Relaxed point defects in HfMo7 (C2/m)

Each is one defect in a periodic cell, named by the atoms that it adds and removes. Nearby atoms may have rearranged, and its site needn't be the most stable one. Unless it was free, the lattice is the bulk crystal's, which may come from another functional.

Cu in place of one Hf atom (CuHf5Mo42), relaxed in r2SCAN:
48
Lattice="-8.2805 -4.5034 -0.0054 -7.3579 4.5034 -5.2032 0.9227 -9.0069 -5.1978" pbc="T T T"
Mo -12.928 -6.84 -9.116
Mo -7.36 -6.756 -9.114
Mo -10.127 -6.709 -9.099
Mo -13.797 -4.522 -7.853
Mo -8.231 -4.505 -7.884
Mo -11.035 -9.022 -7.831
Mo -8.278 -9.025 -7.752
Mo -11.044 -4.519 -7.791
Mo -5.543 -4.509 -7.797
Mo -9.146 -11.338 -6.489
Mo -11.946 -6.817 -6.521
Mo -6.422 -6.794 -6.521
Mo -9.174 -6.719 -6.521
Mo -3.663 -6.707 -6.506
Mo -14.712 -2.254 -6.495
Mo -9.176 -2.293 -6.524
Mo -11.947 -2.195 -6.519
Mo -6.417 -2.211 -6.519
Mo -7.359 -9.019 -5.204
Hf -4.618 -9.022 -5.218
Mo -1.803 -9.009 -5.21
Hf -12.88 -4.489 -5.223
Mo -10.114 -4.502 -5.239
Hf -7.358 -4.503 -5.203
Mo -4.602 -4.505 -5.167
Hf -1.836 -4.518 -5.183
Mo -12.913 0.002 -5.196
Hf -10.098 0.016 -5.189
Mo -7.357 0.012 -5.203
Mo -8.298 -6.795 -3.888
Mo -2.769 -6.812 -3.887
Mo -0.004 -6.753 -3.911
Mo -5.54 -6.714 -3.882
Mo -11.053 -2.3 -3.9
Mo -5.542 -2.288 -3.886
Mo -8.294 -2.213 -3.886
Mo -2.77 -2.19 -3.885
Mo -5.569 2.331 -3.918
Mo -6.437 0.018 -2.654
Mo -9.173 -4.498 -2.609
Mo -3.672 -4.488 -2.616
Mo -0.919 -4.485 -2.553
Mo -3.68 0.015 -2.575
Mo -6.484 -4.502 -2.522
Mo -7.356 -2.251 -1.292
Mo -4.588 -2.298 -1.308
Mo -1.787 -2.167 -1.29
Cu 0 0 0

Cu in place of one Mo atom (CuHf6Mo41), relaxed in r2SCAN:
48
Lattice="-8.2805 -4.5034 -0.0054 -7.3579 4.5034 -5.2032 0.9227 -9.0069 -5.1978" pbc="T T T"
Hf -6.436 -4.503 -10.398
Mo -12.909 -6.819 -9.087
Mo -7.357 -6.813 -9.084
Cu -10.157 -6.673 -9.087
Mo -8.298 -4.546 -7.857
Mo -11.036 -9.025 -7.834
Mo -8.29 -8.996 -7.756
Mo -13.788 -4.503 -7.842
Mo -5.521 -4.506 -7.764
Mo -11.048 -4.481 -7.739
Mo -11.905 -6.792 -6.57
Mo -9.174 -11.298 -6.518
Mo -6.408 -6.817 -6.505
Mo -9.173 -6.709 -6.518
Mo -3.664 -6.727 -6.505
Mo -14.691 -2.295 -6.518
Mo -9.184 -2.29 -6.51
Mo -11.935 -2.192 -6.508
Mo -6.433 -2.213 -6.52
Hf -4.562 -9.051 -5.177
Mo -7.349 -9.014 -5.198
Mo -1.824 -8.99 -5.215
Hf -12.879 -4.506 -5.213
Mo -10.118 -4.5 -5.209
Hf -7.364 -4.514 -5.218
Mo -4.6 -4.506 -5.204
Hf -1.843 -4.499 -5.202
Mo -12.882 0.021 -5.196
Mo -7.369 0.005 -5.198
Hf -10.133 0.052 -5.176
Mo -8.299 -6.801 -3.881
Mo -2.771 -6.805 -3.891
Mo -5.53 -6.719 -3.897
Mo -0.022 -6.71 -3.885
Mo -11.054 -2.287 -3.895
Mo -5.526 -2.301 -3.918
Mo -8.301 -2.197 -3.901
Mo -2.771 -2.202 -3.895
Mo -5.535 2.296 -3.89
Mo -9.191 -4.506 -2.647
Mo -6.452 -4.503 -2.572
Mo -3.675 -4.501 -2.631
Mo -0.93 -4.501 -2.553
Mo -6.426 -0.008 -2.629
Mo -3.683 0.003 -2.567
Mo -4.584 -2.32 -1.342
Mo -7.342 -2.206 -1.326
Mo -1.834 -2.193 -1.298
